Relaxed surfaces of Pb2SnHfO6 (R3)

Miller indices refer to the conventional cell with roughly a = 5.8 Å, c = 14.3 Å. A slab's termination, or an adsorbate's site, needn't be the most stable one. Unless it was free, the lattice is the bulk crystal's, which may come from another functional.

A (01-12) slab (3 Hf, 18 O, 6 Pb and 3 Sn atoms), relaxed in r2SCAN with the first 10 atoms held:
30
Lattice="5.8031 0 0 0 5.8292 0 0 0 25.3777" pbc="T T F"
O 5.574 0.024 11.628
O 3.147 2.923 11.613
Pb 2.902 0.423 11.826
Pb 0 3.308 11.806
O 1.383 1.655 13.418
O 1.507 4.581 13.44
Sn 0 0.183 13.705
Hf 2.902 3.12 13.721
O 4.175 1.411 13.765
O 4.525 4.353 13.765
Pb 2.708 0.508 7.622
O 2.395 2.84 7.629
Pb 0.172 3.425 7.624
O 0.496 5.746 7.632
O 4.608 1.866 9.379
O 4.086 4.766 9.386
Hf 5.751 0.209 9.559
Sn 2.905 3.1 9.572
O 1.808 1.221 9.783
O 1.087 4.11 9.794
Pb 3.001 0.403 15.701
O 0.143 0.134 15.775
O 2.679 2.874 15.755
Pb 5.738 3.245 15.997
Hf 0.054 0.202 17.716
O 4.317 1.612 17.674
Sn 2.848 3.081 17.741
O 4.341 4.481 17.673
O 1.373 4.462 17.879
O 1.446 1.609 18.009

A (01-12) slab (3 Hf, 18 O, 6 Pb and 3 Sn atoms), relaxed in r2SCAN with the first 10 atoms held:
30
Lattice="5.8031 0 0 0 5.8292 0 0 0 25.7467" pbc="T T F"
O 4.409 1.64 11.635
O 4.284 4.544 11.613
Hf 0 0.179 11.916
Sn 2.902 3.072 11.901
O 1.623 1.412 11.96
O 1.273 4.3 11.96
O 5.574 0.024 13.936
O 3.147 2.923 13.92
Pb 2.902 0.423 14.134
Pb 0 3.308 14.114
O 1.432 4.527 7.639
O 1.486 1.562 7.67
Sn 0.029 0.176 7.881
O 4.348 1.582 7.921
Hf 2.825 3.087 7.891
O 4.362 4.537 7.955
Pb 2.929 0.265 9.622
O 2.692 3.018 9.822
Pb 5.711 3.29 9.808
O 0.25 0.007 9.87
O 1.39 1.673 15.74
O 1.548 4.61 15.765
Sn 0.003 0.215 15.983
Hf 2.899 3.158 15.982
O 4.12 1.369 16.288
O 4.621 4.292 16.302
O 0.525 0.042 17.976
O 2.351 2.946 17.989
Pb 2.74 0.742 18.171
Pb 0.152 3.661 18.205

A (02-21) slab (5 Hf, 30 O, 10 Pb and 5 Sn atoms), relaxed in r2SCAN with the first 17 atoms held:
50
Lattice="5.8031 0 0 -2.9016 9.6862 0 0 0 27.2884" pbc="T T F"
Sn 0 8.975 11.691
O 1.507 7.566 12.059
O -0.229 2.671 12.353
Pb 2.902 3.116 12.364
O -1.278 7.497 12.45
Hf 2.902 6.362 12.934
O 1.383 4.908 13.281
O 3.147 0.012 13.583
Pb 0 0.443 13.595
O 4.175 4.834 13.699
Sn 0 3.697 14.166
O 1.507 2.288 14.534
O 2.672 7.08 14.828
Pb 0 7.525 14.839
O 4.525 2.22 14.925
Hf 2.902 1.085 15.409
O -1.519 9.316 15.756
O -0.084 8.537 7.194
Pb 2.671 0.844 8.053
O -1.693 5.77 8.21
Hf -0.123 6.907 8.239
O 1.389 5.745 8.69
O 0.555 0.82 8.76
Sn 2.923 4.601 9.312
O 4.382 3.23 9.598
Pb 2.896 8.55 9.867
O -0.327 7.836 9.952
O 1.578 3.261 10.071
Hf -0.015 2.041 10.321
O 4.216 0.478 10.668
O 3.203 5.312 11.172
Pb 0.004 5.617 11.241
O 1.178 0.36 11.359
Pb 3.034 4.916 15.99
O 0.173 4.347 16.12
O 1.264 9.256 16.254
Sn 2.92 8.119 16.644
O -1.343 6.628 16.839
Pb -0.02 2.325 17.197
O 2.543 1.854 17.284
O 1.752 6.621 17.604
Hf 0 5.58 18.035
O 4.231 4.128 18.339
O -2.422 8.816 18.517
Pb -0.086 9.275 18.699
O 1.155 4.002 18.79
Sn 2.791 2.959 18.972
O -0.568 6.687 19.538
Pb 3.058 6.988 19.743
O 2.921 1.435 20.105

A (01-15) slab (10 Hf, 60 O, 20 Pb and 10 Sn atoms), relaxed in r2SCAN with the first 34 atoms held:
100
Lattice="10.0663 0 0 -3.3454 11.1136 0 0 0 27.4352" pbc="T T F"
Pb 1.918 0.577 11.601
Pb 0.245 6.134 11.601
Hf 6.825 5.084 11.978
Hf 5.152 10.641 11.978
O 9.475 1.278 12.347
O 7.803 6.835 12.347
O 4.241 1.02 12.474
O 8.342 3.846 12.543
O 2.568 6.577 12.474
O 6.67 9.403 12.543
Pb 3.588 4.11 12.813
Pb 1.916 9.667 12.813
Sn 0.106 3.062 13.198
Sn -1.567 8.619 13.198
O 1.897 2.157 13.566
O 0.224 7.714 13.566
O 5.799 5.015 13.738
O 4.126 10.572 13.738
O 0.676 4.934 13.776
O -0.997 10.491 13.776
Pb 6.966 2.097 14.088
Pb 5.293 7.654 14.088
Hf 3.479 1.047 14.465
Hf 1.807 6.604 14.465
O 4.457 2.798 14.834
O 2.785 8.355 14.834
O 9.289 2.54 14.961
O 3.324 5.366 15.03
O 7.616 8.097 14.961
O 1.652 10.922 15.03
Pb 0.243 0.073 15.3
Pb -1.43 5.63 15.3
Sn 5.154 4.582 15.685
Sn 3.482 10.139 15.685
O 5.611 10.636 7.209
O 7.226 5.043 7.257
Pb 4.08 1.289 7.605
O 3.089 3.216 7.889
Pb 1.791 6.564 7.994
Sn 0.275 0.022 8.424
Sn -1.4 5.614 8.362
O 0.381 4.753 8.453
O -0.55 7.409 8.54
O -1.383 10.18 8.476
Pb 3.943 9.98 8.588
Pb 5.42 4.5 8.659
O 5.694 2.21 8.831
O 4.505 7.833 9.048
O 0.66 1.83 9.053
Hf 1.874 3.481 9.44
Hf 0.026 9.206 9.562
O 0.964 11.012 9.715
O 2.688 5.462 9.788
O 1.735 8.061 9.842
O 5.863 10.482 9.99
O 7.719 5.164 10.067
Pb 6.584 7.958 10.192
Pb 8.538 2.571 10.388
O 3.186 2.443 10.553
Sn 5.118 1.599 10.714
Sn 3.472 7.186 10.711
O 6.942 0.766 11.188
O 0.684 3.634 11.28
O 5.278 6.364 11.266
O -0.755 9.072 11.309
O 5.715 3.453 11.389
O 3.967 8.963 11.585
Pb 1.744 3.666 16.121
Pb 0.208 9.071 16.14
O 5.298 9.282 16.077
O 6.829 3.514 16.154
O 0.676 6.627 16.192
O 2.562 1.009 16.28
O 7.436 0.859 16.383
O 5.641 6.409 16.512
Hf 8.653 2.522 17.041
Hf 6.853 8.155 17.015
O -0.51 4.321 17.074
O -2.175 9.899 17.348
O 4.278 3.843 17.428
O 2.412 9.689 17.353
O -1.754 6.822 17.527
O 0.104 1.337 17.613
Pb 5.661 1.792 17.654
Sn 1.936 0.552 18.129
O 1.856 5.014 18.182
Sn 0.081 6.043 18.194
Pb 3.964 6.962 18.365
O 7.498 2.702 18.671
O 5.843 8.269 18.793
O 0.988 7.678 18.925
O 0.089 10.629 18.949
Hf 3.191 3.96 19.061
Hf 1.646 9.463 19.112
O 2.474 2.112 19.239
Pb 7.274 4.984 19.309
O -0.759 5.303 19.802
Pb 5.346 10.16 19.755
O 4.217 5.326 19.953
O 3.312 9.681 20.14

A (11-23) slab (5 Hf, 30 O, 10 Pb and 5 Sn atoms), relaxed in r2SCAN with the first 19 atoms held:
50
Lattice="5.8292 0 0 2.8886 9.6273 0 0 0 27.5447" pbc="T T F"
Sn 6.013 1.694 11.858
O 4.353 2.824 12.458
O 1.411 3.141 12.608
Pb 3.308 7.752 12.62
O 5.853 8.035 12.557
Hf 3.12 4.311 13.112
O 4.581 5.691 13.453
O 7.484 5.814 13.486
O 5.864 0.609 13.58
Pb 3.363 0.74 13.878
Sn 6.013 6.941 14.337
O 4.353 8.071 14.937
O 2.965 3.655 15.036
Pb 6.249 3.372 15.099
O 7.24 8.388 15.087
Hf 3.12 9.558 15.591
O 1.692 1.311 15.932
O 4.596 1.433 15.965
O 5.864 5.856 16.059
O 6.162 2.099 7.284
Pb 6.449 7.304 7.57
O 2.851 7.474 7.802
Hf 6.117 3.674 8.352
Pb 0.511 0.134 8.504
O 1.944 4.679 8.524
O 4.781 5.131 8.649
O 5.762 9.187 8.622
Sn 3.14 6.157 9.326
O 7.172 7.103 10.034
O 5.947 2.829 10.113
Pb 3.186 2.658 10.235
O 4.348 7.363 10.471
Hf 6.002 8.776 10.583
O 4.648 0.403 11.027
O 1.799 0.686 11.132
O 3.048 4.926 11.109
Pb 6.033 5.404 11.182
Pb 3.265 5.804 16.037
Sn 3.13 2.552 16.89
Pb 6.176 8.822 17.352
O 1.583 3.82 17.468
O 4.496 3.917 17.523
O 2.886 9.019 17.621
Hf 6.006 5.195 17.895
O 2.88 1.247 18.448
O 4.603 6.528 18.552
O 7.351 6.575 18.71
Sn 3.115 7.617 19.105
Pb 0.729 1.27 19.15
O 3.595 9.001 20.339
